Relaxed point defects in In3AlO6 (R3)

Each is one defect in a periodic cell, named by the atoms that it adds and removes. Nearby atoms may have rearranged, and its site needn't be the most stable one. Unless it was free, the lattice is the bulk crystal's, which may come from another functional.

O in place of one In atom (Al8In23O49, charge -1), loosely relaxed in r2SCAN:
80
Lattice="-5.3265 -9.2257 0 -10.6529 0 0 -5.3265 -3.0752 -9.3814" pbc="T T T"
Al -10.632 -9.259 -9.216
Al -13.334 -4.609 -9.188
Al -7.963 -4.587 -9.206
Al -15.96 -9.228 -9.144
O -9.55 -4.681 -8.356
O -9.933 -7.828 -8.347
O -12.442 -5.92 -8.321
O -7.286 -3.064 -8.258
O -15.001 -10.599 -8.225
O -9.644 -10.596 -8.25
O -17.629 -9.383 -8.213
O -12.303 -9.406 -8.248
O -15.267 -7.704 -8.211
O -7.012 -5.96 -8.217
O -14.996 -4.788 -8.244
O -12.628 -3.087 -8.216
In -8.093 -7.653 -7.507
In -10.621 -3.197 -7.464
In -5.318 -3.077 -7.482
In -13.17 -7.609 -7.441
In -18.625 -10.75 -6.727
In -13.314 -10.736 -6.734
In -15.967 -6.172 -6.733
O -16.771 -11.062 -5.761
O -11.439 -11.052 -5.78
O -14.042 -9.022 -5.761
O -8.685 -8.97 -5.761
O -6.613 -7.558 -5.764
O -14.122 -6.42 -5.756
O -9.062 -6.288 -5.803
O -6.014 -4.423 -5.767
O -14.447 -3.025 -5.772
O -11.89 -7.734 -5.717
O -10.463 -6.099 -5.725
O -11.25 -4.368 -5.705
O -9.116 -2.992 -5.743
In -16.003 -9.208 -5.088
In -10.652 -9.223 -5.053
In -13.263 -4.643 -5.063
In -7.957 -4.555 -4.993
Al -13.319 -7.708 -4.456
Al -5.29 -3.075 -4.476
Al -7.971 -7.764 -4.388
Al -10.606 -3.046 -4.428
O -6.972 -9.078 -3.556
O -15.007 -7.868 -3.571
O -7.35 -6.172 -3.575
O -4.311 -4.424 -3.57
O -4.633 -1.539 -3.577
O -12.328 -9.034 -3.492
O -9.62 -7.875 -3.528
O -12.646 -6.165 -3.534
O -9.622 -4.391 -3.499
O -12.275 -3.275 -3.535
O -6.941 -3.257 -3.533
O -9.964 -1.522 -3.54
In -10.645 -6.146 -2.819
In -5.333 -6.129 -2.812
In -2.659 -1.584 -2.786
In -7.964 -1.542 -2.778
In -10.633 -9.262 -1.982
In -15.962 -9.23 -2.015
In -13.34 -4.625 -1.989
In -7.962 -4.586 -1.948
O -8.71 -9.462 -1.175
O -14.471 -6.18 -1.16
O -14.11 -9.489 -1.067
O -11.316 -7.479 -1.08
O -6.034 -7.479 -1.108
O -9.157 -6.079 -1.079
O -11.456 -4.903 -1.073
O -6.087 -4.877 -1.105
O -3.369 -2.865 -1.092
O -8.739 -2.829 -1.136
O -11.798 -1.492 -1.081
O -6.484 -1.503 -1.081
In -13.272 -7.698 -0.357
In -7.994 -7.673 -0.354
In -10.659 -3.101 -0.349
In -5.319 -3.071 -0.063

O in place of one In atom (Al8In23O49, charge -3), loosely relaxed in r2SCAN:
80
Lattice="-5.3265 -9.2257 0 -10.6529 0 0 -5.3265 -3.0752 -9.3814" pbc="T T T"
Al -15.961 -9.217 -9.171
Al -10.6 -9.24 -9.203
Al -8.033 -4.693 -9.225
Al -13.336 -4.628 -9.172
O -7.047 -6.058 -8.355
O -9.569 -10.419 -8.283
O -9.949 -7.666 -8.279
O -12.316 -6.006 -8.273
O -14.894 -4.925 -8.296
O -9.705 -4.792 -8.267
O -12.632 -3.111 -8.252
O -14.932 -10.563 -8.248
O -17.578 -9.425 -8.242
O -12.291 -9.415 -8.231
O -15.32 -7.726 -8.241
O -7.48 -3.262 -8.195
In -13.375 -7.678 -7.47
In -7.955 -7.746 -7.47
In -10.651 -3.023 -7.478
O -6.815 -3.842 -6.962
In -18.846 -10.877 -6.762
In -10.65 -6.139 -6.754
In -16.023 -5.813 -6.778
In -13.137 -10.812 -6.685
O -16.863 -11.011 -5.803
O -13.984 -9.037 -5.774
O -8.668 -9.01 -5.758
O -11.812 -7.613 -5.785
O -17.13 -7.532 -5.805
O -14.117 -6.407 -5.78
O -8.797 -6.404 -5.777
O -11.349 -4.392 -5.788
O -9.19 -2.943 -5.771
O -14.454 -3.008 -5.567
O -11.493 -10.974 -5.488
In -15.999 -9.185 -5.148
O -5.82 -4.783 -5.052
In -7.934 -4.563 -5.12
In -10.638 -9.192 -5.016
In -13.311 -4.607 -5.008
Al -13.326 -7.667 -4.495
Al -7.981 -7.661 -4.49
Al -10.644 -3.037 -4.505
Al -5.28 -3.057 -4.434
O -6.991 -9.019 -3.577
O -14.996 -7.828 -3.586
O -12.62 -6.149 -3.559
O -9.648 -4.406 -3.597
O -9.983 -1.49 -3.587
O -12.336 -8.949 -3.498
O -9.648 -7.858 -3.54
O -7.421 -6.218 -3.454
O -12.219 -3.251 -3.509
O -6.987 -3.226 -3.476
O -4.628 -1.488 -3.441
O -4.197 -4.278 -3.332
In -5.344 -6.03 -2.981
In -10.634 -6.127 -2.82
In -7.979 -1.493 -2.834
In -2.624 -1.546 -2.84
In -7.989 -4.605 -2.058
In -15.973 -9.184 -2.028
In -10.631 -9.211 -1.981
In -13.274 -4.599 -1.96
O -14.48 -6.098 -1.171
O -8.671 -2.857 -1.159
O -14.098 -9.495 -1.127
O -11.349 -7.46 -1.083
O -6.025 -7.455 -1.105
O -9.16 -6.075 -1.09
O -11.401 -4.872 -1.11
O -6.127 -4.905 -1.106
O -3.382 -2.827 -1.101
O -11.824 -1.481 -1.13
O -6.492 -1.464 -1.077
O -8.747 -9.453 -1.048
In -7.959 -7.631 -0.376
In -5.35 -3.093 -0.408
In -10.612 -3.047 -0.353
In -13.341 -7.682 -0.349

O in place of one In atom (Al8In23O49, charge -5), loosely relaxed in r2SCAN:
80
Lattice="-5.3265 -9.2257 0 -10.6529 0 0 -5.3265 -3.0752 -9.3814" pbc="T T T"
Al -10.645 -9.245 -9.186
Al -13.385 -4.613 -9.226
O -10.02 -4.12 -9.174
Al -15.991 -9.259 -9.105
Al -8.079 -4.624 -9.007
O -10.023 -7.792 -8.302
O -6.857 -6.117 -8.289
O -12.454 -5.88 -8.291
O -7.289 -3.035 -8.254
O -14.998 -10.607 -8.194
O -9.684 -10.598 -8.238
O -17.671 -9.369 -8.213
O -12.304 -9.399 -8.22
O -15.194 -7.749 -8.205
O -15.001 -4.792 -8.244
O -12.676 -3.103 -8.231
In -5.321 -3.094 -7.451
In -13.123 -7.604 -7.378
O -8.845 -5.073 -7.365
In -10.615 -3.407 -7.363
In -8.329 -7.34 -7.23
In -15.981 -6.221 -6.753
In -18.614 -10.728 -6.747
In -13.35 -10.742 -6.715
O -11.464 -11.033 -5.758
O -6.059 -4.448 -5.787
O -14.484 -3.036 -5.77
O -16.821 -11.027 -5.726
O -8.711 -9.093 -5.687
O -14.063 -9.04 -5.726
O -17.192 -7.603 -5.729
O -14.162 -6.428 -5.724
O -9.176 -2.902 -5.654
O -11.904 -7.685 -5.649
O -11.344 -4.35 -5.643
O -8.955 -6.621 -5.327
In -8.174 -4.724 -5.295
In -16.019 -9.226 -5.073
In -13.274 -4.65 -5.071
In -10.677 -9.184 -4.95
Al -5.368 -3.114 -4.484
Al -13.322 -7.732 -4.44
Al -10.689 -3.075 -4.44
Al -8.004 -7.747 -4.328
O -6.954 -9.079 -3.557
O -7.036 -3.313 -3.622
O -12.377 -9.05 -3.465
O -14.992 -7.89 -3.521
O -12.681 -6.178 -3.486
O -9.695 -4.423 -3.503
O -4.336 -4.438 -3.549
O -12.335 -3.27 -3.46
O -4.682 -1.624 -3.5
O -10.034 -1.548 -3.499
O -7.289 -6.228 -3.423
O -9.667 -8.028 -3.349
In -8.021 -1.573 -2.86
In -10.641 -6.227 -2.849
In -5.313 -6.155 -2.784
In -2.676 -1.569 -2.768
In -7.976 -4.612 -2.08
In -16.029 -9.254 -1.974
In -13.334 -4.607 -1.952
In -10.586 -9.37 -1.74
O -8.487 -9.348 -1.335
O -6.672 -1.617 -1.221
O -14.164 -9.475 -1.061
O -6.01 -7.474 -1.053
O -14.483 -6.144 -1.113
O -9.167 -6.075 -1.083
O -11.455 -4.97 -1.094
O -6.126 -4.863 -1.085
O -8.779 -2.89 -1.144
O -11.799 -1.55 -1.053
O -11.331 -7.517 -1.044
O -3.39 -2.885 -0.97
In -10.661 -3.168 -0.374
In -13.285 -7.694 -0.323
In -8.002 -7.632 -0.333
In -5.389 -3.061 -0.102

O in place of one In atom (Al8In23O49, charge +2, atomic moments summing to 0.8 μB), loosely relaxed in r2SCAN:
80
Lattice="-5.3265 -9.2257 0 -10.6529 0 0 -5.3265 -3.0752 -9.3814" pbc="T T T"
Al -10.633 -9.247 -9.193
Al -7.971 -4.576 -9.193
Al -13.377 -4.528 -9.184
Al -15.978 -9.226 -9.146
O -12.525 -5.992 -8.411
O -9.598 -4.655 -8.375
O -9.944 -7.784 -8.332
O -9.639 -10.588 -8.231
O -14.969 -10.538 -8.21
O -17.623 -9.423 -8.195
O -12.297 -9.412 -8.237
O -15.334 -7.706 -8.191
O -7.053 -5.949 -8.171
O -15.008 -4.776 -8.225
O -12.63 -3.118 -8.171
O -7.296 -3.063 -8.24
In -13.322 -7.712 -7.492
In -8.072 -7.705 -7.533
In -10.596 -3.073 -7.54
In -5.32 -3.061 -7.466
In -18.637 -10.752 -6.688
In -13.285 -10.779 -6.718
In -16.004 -6.147 -6.692
O -10.614 -5.891 -6.307
O -9.369 -6.095 -5.867
O -11.202 -4.725 -5.858
O -8.688 -8.94 -5.76
O -11.963 -7.802 -5.779
O -6.613 -7.59 -5.764
O -14.117 -6.43 -5.784
O -11.422 -1.904 -5.761
O -11.443 -11.048 -5.741
O -13.981 -9.03 -5.741
O -6.022 -4.401 -5.737
O -14.457 -3.018 -5.748
O -9.176 -3.018 -5.745
In -15.991 -9.224 -5.095
In -10.629 -9.241 -5.018
In -13.351 -4.647 -5.024
In -7.962 -4.54 -4.989
Al -13.36 -7.693 -4.41
Al -5.307 -3.071 -4.449
Al -10.543 -2.972 -4.359
Al -7.925 -7.843 -4.344
O -6.948 -9.139 -3.553
O -15.022 -7.86 -3.579
O -9.624 -7.842 -3.571
O -12.611 -6.172 -3.576
O -7.386 -6.189 -3.637
O -12.241 -3.321 -3.637
O -12.306 -9.001 -3.496
O -9.643 -4.382 -3.501
O -4.325 -4.428 -3.538
O -6.963 -3.256 -3.504
O -9.914 -1.49 -3.511
O -4.632 -1.542 -3.542
In -10.632 -6.144 -2.76
In -5.365 -6.131 -2.798
In -2.647 -1.628 -2.782
In -7.91 -1.508 -2.761
In -10.613 -9.254 -1.962
In -15.968 -9.219 -1.993
In -13.336 -4.651 -1.985
In -7.967 -4.595 -1.971
O -8.695 -9.459 -1.171
O -14.1 -9.475 -1.074
O -11.313 -7.488 -1.053
O -6.035 -7.462 -1.113
O -14.48 -6.169 -1.141
O -9.152 -6.061 -1.065
O -11.465 -4.898 -1.059
O -6.108 -4.867 -1.099
O -3.335 -2.875 -1.1
O -11.793 -1.506 -1.086
O -8.699 -2.85 -1.03
O -6.483 -1.49 -1.048
In -7.984 -7.666 -0.353
In -13.283 -7.68 -0.337
In -10.689 -3.096 -0.302
In -5.274 -3.077 -0.171

O in place of one In atom (Al8In23O49, charge -2, atomic moments summing to 0.9 μB), loosely relaxed in r2SCAN:
80
Lattice="-5.3265 -9.2257 0 -10.6529 0 0 -5.3265 -3.0752 -9.3814" pbc="T T T"
Al -10.642 -9.255 -9.209
Al -15.961 -9.237 -9.184
Al -13.336 -4.604 -9.196
Al -7.968 -4.6 -9.197
O -15.02 -10.63 -8.252
O -9.65 -10.599 -8.265
O -17.636 -9.378 -8.251
O -12.315 -9.414 -8.256
O -9.961 -7.837 -8.299
O -12.446 -5.897 -8.297
O -15.007 -4.781 -8.259
O -9.523 -4.725 -8.286
O -7.288 -3.068 -8.263
O -15.25 -7.708 -8.242
O -6.999 -5.978 -8.232
O -12.641 -3.071 -8.244
In -8.086 -7.67 -7.51
In -5.326 -3.068 -7.481
In -13.162 -7.609 -7.426
In -10.654 -3.247 -7.424
In -18.617 -10.761 -6.735
In -13.343 -10.735 -6.748
In -15.974 -6.175 -6.749
O -16.781 -10.978 -5.761
O -11.459 -11.039 -5.787
O -14.065 -9.034 -5.767
O -8.675 -9.009 -5.764
O -6.563 -7.579 -5.766
O -6.026 -4.417 -5.781
O -14.47 -3.022 -5.79
O -11.936 -7.736 -5.703
O -14.156 -6.427 -5.747
O -8.788 -6.424 -5.711
O -11.359 -4.251 -5.687
O -9.131 -2.98 -5.74
O -10.208 -6.213 -5.594
In -16.003 -9.189 -5.07
In -10.658 -9.196 -5.087
In -13.267 -4.648 -5.093
In -7.968 -4.538 -5.003
Al -13.325 -7.717 -4.466
Al -5.295 -3.066 -4.491
Al -10.666 -3.035 -4.455
Al -7.96 -7.735 -4.412
O -4.315 -4.416 -3.578
O -4.647 -1.534 -3.583
O -12.339 -9.046 -3.488
O -6.984 -9.045 -3.532
O -14.993 -7.867 -3.547
O -9.598 -7.908 -3.513
O -12.659 -6.165 -3.533
O -7.319 -6.155 -3.538
O -9.619 -4.363 -3.502
O -6.942 -3.251 -3.54
O -12.302 -3.236 -3.484
O -9.981 -1.523 -3.533
In -10.632 -6.146 -2.916
In -5.319 -6.12 -2.804
In -2.681 -1.554 -2.781
In -7.978 -1.549 -2.79
In -10.654 -9.259 -1.999
In -15.97 -9.229 -2.017
In -13.325 -4.602 -2.011
In -7.958 -4.599 -1.959
O -14.11 -9.488 -1.082
O -8.743 -9.484 -1.143
O -11.328 -7.469 -1.116
O -6.035 -7.478 -1.105
O -14.473 -6.145 -1.146
O -9.157 -6.094 -1.107
O -11.442 -4.902 -1.103
O -6.093 -4.864 -1.081
O -3.382 -2.874 -1.069
O -8.726 -2.833 -1.135
O -11.806 -1.487 -1.075
O -6.477 -1.506 -1.072
In -13.275 -7.688 -0.376
In -8.005 -7.681 -0.364
In -10.656 -3.107 -0.369
In -5.319 -3.07 -0.036

O in place of one In atom (Al8In23O49, charge -4, atomic moments summing to 0.9 μB), loosely relaxed in r2SCAN:
80
Lattice="-5.3265 -9.2257 0 -10.6529 0 0 -5.3265 -3.0752 -9.3814" pbc="T T T"
Al -10.661 -9.257 -9.19
Al -13.379 -4.616 -9.21
Al -15.99 -9.238 -9.098
Al -8.028 -4.627 -9.088
O -9.982 -4.144 -9.017
O -10.007 -7.829 -8.291
O -6.872 -6.095 -8.259
O -12.459 -5.884 -8.277
O -7.305 -3.05 -8.262
O -15.018 -10.584 -8.178
O -9.692 -10.61 -8.242
O -17.689 -9.355 -8.199
O -12.318 -9.407 -8.221
O -15.205 -7.735 -8.201
O -15.006 -4.795 -8.243
O -12.7 -3.082 -8.226
O -8.923 -5.124 -7.51
In -5.339 -3.101 -7.457
In -13.128 -7.608 -7.367
In -8.216 -7.528 -7.321
In -10.702 -3.251 -7.332
In -18.657 -10.758 -6.727
In -13.339 -10.745 -6.716
In -15.976 -6.215 -6.728
O -11.457 -11.03 -5.764
O -6.087 -4.441 -5.794
O -14.498 -3.06 -5.767
O -16.836 -11.022 -5.721
O -14.04 -9.052 -5.708
O -8.695 -9.103 -5.68
O -17.145 -7.645 -5.733
O -14.162 -6.435 -5.708
O -11.343 -4.341 -5.652
O -9.175 -2.928 -5.684
O -11.903 -7.668 -5.64
O -8.837 -6.604 -5.503
In -8.162 -4.708 -5.245
In -15.992 -9.241 -5.05
In -13.266 -4.661 -5.066
In -10.674 -9.169 -4.985
Al -5.37 -3.108 -4.482
Al -13.314 -7.728 -4.426
Al -7.98 -7.728 -4.377
Al -10.689 -3.089 -4.428
O -4.345 -4.435 -3.55
O -7.035 -3.3 -3.61
O -6.958 -9.066 -3.541
O -14.981 -7.896 -3.503
O -12.683 -6.174 -3.469
O -7.297 -6.205 -3.456
O -9.684 -4.437 -3.508
O -12.333 -3.269 -3.453
O -10.026 -1.563 -3.498
O -4.683 -1.6 -3.518
O -12.349 -9.046 -3.442
O -9.648 -7.963 -3.412
In -10.657 -6.212 -2.814
In -5.319 -6.156 -2.787
In -8.009 -1.568 -2.831
In -2.682 -1.559 -2.798
In -7.968 -4.615 -2.059
In -16.021 -9.253 -1.975
In -13.353 -4.598 -1.955
In -10.617 -9.347 -1.817
O -8.569 -9.383 -1.314
O -6.619 -1.593 -1.172
O -14.155 -9.488 -1.062
O -6.033 -7.482 -1.059
O -14.491 -6.148 -1.115
O -9.175 -6.074 -1.076
O -11.47 -4.952 -1.071
O -6.124 -4.866 -1.075
O -8.764 -2.88 -1.141
O -11.331 -7.519 -1.025
O -3.406 -2.872 -0.981
O -11.817 -1.539 -1.043
In -10.651 -3.155 -0.356
In -13.3 -7.693 -0.334
In -8.022 -7.645 -0.335
In -5.373 -3.079 -0.043

Al in place of one O atom (Al9In24O47, charge +1), loosely relaxed in r2SCAN:
80
Lattice="-5.3265 -9.2257 0 -10.6529 0 0 -5.3265 -3.0752 -9.3814" pbc="T T T"
Al -13.271 -4.606 -9.236
Al -15.948 -9.205 -9.133
Al -10.64 -9.216 -9.149
Al -7.994 -4.627 -9.144
O -14.969 -4.726 -8.364
O -15.301 -7.661 -8.277
O -14.96 -10.56 -8.188
O -9.673 -10.518 -8.153
O -12.292 -9.438 -8.248
O -9.973 -7.695 -8.215
O -12.315 -5.967 -8.241
O -6.996 -5.971 -8.234
O -9.611 -4.793 -8.177
O -12.673 -3.072 -8.185
O -7.316 -3.076 -8.227
O -17.569 -9.345 -8.103
In -13.3 -7.7 -7.671
In -10.651 -3.078 -7.501
In -5.327 -3.064 -7.498
In -7.99 -7.667 -7.443
In -15.998 -6.138 -6.795
In -13.303 -10.737 -6.704
In -10.641 -6.168 -6.72
In -18.653 -10.76 -6.604
O -14.092 -6.287 -5.96
O -16.773 -11.096 -5.8
O -14.049 -8.908 -5.846
O -11.807 -7.69 -5.801
O -8.77 -6.453 -5.768
O -11.313 -4.421 -5.78
O -6.012 -4.401 -5.843
O -14.519 -3.019 -5.777
O -11.474 -11.007 -5.697
O -8.654 -9.004 -5.722
O -17.064 -7.614 -5.71
O -9.099 -2.963 -5.636
In -15.985 -9.294 -5.058
In -7.966 -4.677 -5.082
In -13.295 -4.551 -5.094
In -10.604 -9.223 -4.949
Al -13.358 -7.446 -4.851
Al -7.936 -7.691 -4.45
Al -10.701 -3.13 -4.468
Al -5.297 -3.144 -4.49
O -12.612 -6.197 -3.644
O -4.299 -4.509 -3.577
O -12.367 -3.304 -3.561
O -6.969 -9.025 -3.517
O -14.651 -7.905 -3.501
O -9.572 -7.844 -3.533
O -7.277 -6.208 -3.518
O -9.657 -4.436 -3.525
O -6.861 -3.54 -3.543
O -10.284 -1.594 -3.498
O -4.638 -1.618 -3.543
In -8.073 -1.881 -3.319
In -10.648 -6.189 -2.769
In -2.669 -1.547 -2.779
Al -13.227 -8.753 -2.664
In -5.315 -6.172 -2.748
In -16.032 -9.319 -1.969
In -10.665 -9.235 -1.971
In -7.977 -4.651 -1.988
In -13.314 -4.622 -2.033
O -8.795 -9.516 -1.065
O -14.056 -9.247 -1.137
O -5.981 -7.516 -1.085
O -14.461 -6.091 -1.059
O -11.453 -4.889 -1.098
O -3.36 -2.883 -1.072
O -8.667 -2.824 -1.148
O -11.349 -7.422 -0.952
O -9.138 -6.096 -1.036
O -6.114 -4.919 -1.042
O -11.867 -1.515 -1.048
O -6.444 -1.462 -0.949
In -7.977 -7.716 -0.37
In -10.626 -3.084 -0.431
In -5.314 -3.079 -0.366
In -13.273 -7.545 -0.102

Al in place of one O atom (Al9In24O47, charge +3), loosely relaxed in r2SCAN:
80
Lattice="-5.3265 -9.2257 0 -10.6529 0 0 -5.3265 -3.0752 -9.3814" pbc="T T T"
In -18.585 -10.789 -9.251
Al -10.708 -9.279 -9.125
Al -15.911 -9.128 -9.083
Al -13.235 -4.712 -9.118
Al -7.987 -4.634 -9.131
O -15.053 -10.608 -8.309
O -12.338 -9.481 -8.266
O -9.921 -7.776 -8.297
O -15.281 -7.628 -8.269
O -14.953 -4.719 -8.349
O -12.267 -6.029 -8.242
O -6.975 -5.986 -8.242
O -9.623 -4.84 -8.19
O -7.323 -3.095 -8.236
O -9.694 -10.537 -8.137
O -17.523 -9.387 -8.13
O -12.65 -3.195 -8.103
In -13.29 -7.732 -7.682
In -5.34 -3.098 -7.463
In -7.976 -7.685 -7.438
In -10.62 -3.125 -7.437
In -15.996 -6.142 -6.757
In -13.318 -10.798 -6.731
In -10.629 -6.197 -6.706
In -18.651 -10.787 -6.452
O -14.063 -6.321 -5.981
O -14.08 -8.991 -5.913
O -11.823 -7.747 -5.874
O -11.468 -11.065 -5.752
O -6.014 -4.435 -5.758
O -8.683 -9.002 -5.721
O -17.103 -7.626 -5.726
O -8.784 -6.455 -5.743
O -11.316 -4.475 -5.71
O -14.519 -3.06 -5.738
O -9.148 -3.018 -5.741
O -11.434 -1.876 -5.722
In -13.292 -4.599 -5.053
In -15.988 -9.271 -5.048
In -10.653 -9.276 -5.018
In -7.983 -4.633 -5.045
Al -13.395 -7.595 -4.938
Al -5.321 -3.134 -4.46
Al -7.986 -7.7 -4.447
Al -10.616 -3.095 -4.43
O -14.774 -7.786 -3.629
O -12.615 -6.444 -3.63
O -6.962 -9.036 -3.521
O -9.676 -7.922 -3.516
O -7.372 -6.185 -3.499
O -4.279 -4.488 -3.529
O -9.644 -4.415 -3.501
O -12.293 -3.315 -3.507
O -6.932 -3.33 -3.509
O -4.616 -1.602 -3.543
O -9.97 -1.523 -3.521
In -7.83 -1.429 -2.984
In -10.59 -6.156 -2.799
In -5.4 -6.136 -2.816
In -2.64 -1.55 -2.773
Al -13.39 -7.619 -2.406
In -15.988 -9.298 -1.983
In -10.63 -9.33 -2.002
In -13.303 -4.562 -1.973
In -7.987 -4.558 -1.994
O -13.999 -9.072 -1.377
O -11.763 -7.623 -1.448
O -14.227 -6.338 -1.329
O -8.789 -9.526 -1.073
O -5.971 -7.492 -1.095
O -9.19 -6.109 -1.058
O -11.442 -4.952 -1.076
O -6.079 -4.944 -1.065
O -3.352 -2.863 -1.059
O -8.664 -2.755 -1.119
O -11.84 -1.504 -1.074
O -6.48 -1.484 -0.978
In -7.983 -7.724 -0.407
In -10.631 -3.072 -0.42
In -5.295 -3.104 -0.358

Al in place of one O atom (Al9In24O47, charge +5), loosely relaxed in r2SCAN:
80
Lattice="-5.3265 -9.2257 0 -10.6529 0 0 -5.3265 -3.0752 -9.3814" pbc="T T T"
In -10.672 -6.184 -9.321
Al -15.939 -9.205 -9.17
Al -7.991 -4.554 -9.184
Al -10.561 -9.323 -9.1
Al -13.398 -4.619 -9.084
O -7.05 -5.963 -8.357
O -9.556 -10.656 -8.263
O -17.629 -9.36 -8.315
O -12.269 -9.351 -8.319
O -12.601 -3.108 -8.258
O -7.405 -3.027 -8.308
O -14.977 -10.553 -8.248
O -9.988 -7.797 -8.161
O -15.285 -7.664 -8.246
O -14.987 -4.776 -8.2
O -9.579 -4.8 -8.175
O -12.373 -5.894 -8.142
In -5.432 -3.077 -7.829
In -13.313 -7.697 -7.461
In -7.961 -7.655 -7.483
In -10.605 -3.064 -7.472
In -18.509 -10.668 -6.869
In -13.307 -10.73 -6.766
In -15.968 -6.175 -6.743
In -10.648 -6.149 -6.51
O -11.265 -11.02 -6.043
O -6.045 -4.336 -6.015
O -16.797 -11.047 -5.765
O -8.644 -9.088 -5.778
O -13.979 -9.025 -5.762
O -17.129 -7.627 -5.785
O -8.758 -6.472 -5.766
O -9.113 -2.989 -5.767
O -11.839 -7.633 -5.735
O -14.133 -6.405 -5.728
O -11.349 -4.37 -5.741
In -15.955 -9.227 -5.069
In -10.615 -9.218 -5.097
In -8.007 -4.644 -5.106
In -13.238 -4.728 -4.93
Al -5.546 -3.075 -4.851
Al -7.941 -7.691 -4.477
Al -10.633 -3.066 -4.469
Al -13.294 -7.738 -4.45
O -4.487 -4.299 -3.794
O -4.608 -1.779 -3.755
O -12.26 -9.089 -3.561
O -9.614 -7.906 -3.567
O -7.283 -6.107 -3.578
O -9.623 -4.411 -3.563
O -12.35 -3.292 -3.555
O -6.882 -3.154 -3.638
O -6.953 -8.988 -3.536
O -14.921 -7.908 -3.511
O -12.648 -6.192 -3.472
O -10.012 -1.554 -3.529
In -2.598 -1.496 -2.875
In -10.601 -6.157 -2.805
In -5.295 -6.195 -2.846
In -8.033 -1.509 -2.804
Al -5.259 -3.05 -2.493
In -15.963 -9.222 -2.021
In -10.626 -9.169 -2.035
In -8.005 -4.611 -2.029
In -13.224 -4.634 -1.916
O -5.968 -4.492 -1.485
O -3.697 -2.951 -1.405
O -6.163 -1.759 -1.441
O -14.045 -9.537 -1.067
O -8.771 -9.547 -1.15
O -11.306 -7.464 -1.094
O -5.984 -7.43 -1.063
O -14.507 -6.069 -1.093
O -9.131 -6.08 -1.104
O -11.368 -4.883 -1.11
O -8.616 -2.835 -1.061
O -11.845 -1.495 -1.095
In -13.27 -7.681 -0.478
In -7.999 -7.678 -0.436
In -10.62 -3.074 -0.4

Al in place of one O atom (Al9In24O47, charge +4, atomic moments summing to 0.6 μB), loosely relaxed in r2SCAN:
80
Lattice="-5.3265 -9.2257 0 -10.6529 0 0 -5.3265 -3.0752 -9.3814" pbc="T T T"
In -10.642 -6.18 -9.304
Al -15.962 -9.225 -9.163
Al -7.972 -4.553 -9.159
Al -10.566 -9.317 -9.116
Al -13.386 -4.634 -9.12
O -14.96 -10.561 -8.261
O -9.582 -10.649 -8.279
O -12.274 -9.345 -8.333
O -15.296 -7.683 -8.255
O -7.055 -5.988 -8.34
O -12.569 -3.141 -8.315
O -7.366 -3.027 -8.303
O -17.621 -9.447 -8.244
O -9.98 -7.806 -8.156
O -12.37 -5.905 -8.158
O -14.992 -4.803 -8.245
O -9.562 -4.788 -8.164
In -5.392 -3.089 -7.78
In -13.317 -7.692 -7.471
In -7.949 -7.73 -7.475
In -10.606 -3.052 -7.471
In -13.295 -10.725 -6.765
In -15.972 -6.182 -6.757
In -18.607 -10.834 -6.742
In -10.639 -6.145 -6.492
O -11.283 -11.009 -6.016
O -6.029 -4.345 -5.994
O -16.753 -11.043 -5.771
O -8.639 -9.094 -5.762
O -13.977 -9.01 -5.774
O -17.125 -7.622 -5.772
O -11.834 -7.637 -5.754
O -8.746 -6.474 -5.765
O -14.128 -6.387 -5.755
O -9.085 -2.982 -5.76
O -11.314 -4.359 -5.75
In -15.953 -9.223 -5.077
In -10.616 -9.21 -5.087
In -13.307 -4.571 -5.083
In -7.991 -4.638 -5.102
Al -5.478 -3.072 -4.849
Al -13.296 -7.681 -4.473
Al -7.944 -7.692 -4.474
Al -10.627 -3.059 -4.472
O -4.499 -4.305 -3.721
O -4.617 -1.758 -3.71
O -12.263 -9.057 -3.563
O -9.618 -7.894 -3.558
O -12.648 -6.12 -3.56
O -7.286 -6.106 -3.572
O -9.62 -4.406 -3.559
O -6.863 -3.147 -3.639
O -6.953 -8.987 -3.526
O -14.921 -7.894 -3.527
O -12.329 -3.267 -3.55
O -10.003 -1.543 -3.528
In -2.598 -1.497 -2.857
In -5.296 -6.194 -2.845
In -10.631 -6.146 -2.812
In -8.024 -1.496 -2.826
Al -5.284 -3.055 -2.474
In -15.954 -9.219 -2.019
In -10.631 -9.17 -2.028
In -13.249 -4.644 -2.007
In -8.013 -4.618 -2.028
O -5.988 -4.496 -1.449
O -3.706 -2.959 -1.404
O -6.182 -1.757 -1.419
O -14.043 -9.531 -1.084
O -8.775 -9.547 -1.132
O -11.321 -7.46 -1.106
O -5.995 -7.421 -1.084
O -14.498 -6.073 -1.096
O -9.149 -6.084 -1.11
O -11.419 -4.899 -1.096
O -8.632 -2.839 -1.085
O -11.848 -1.494 -1.087
In -13.268 -7.682 -0.415
In -7.999 -7.677 -0.436
In -10.638 -3.093 -0.412
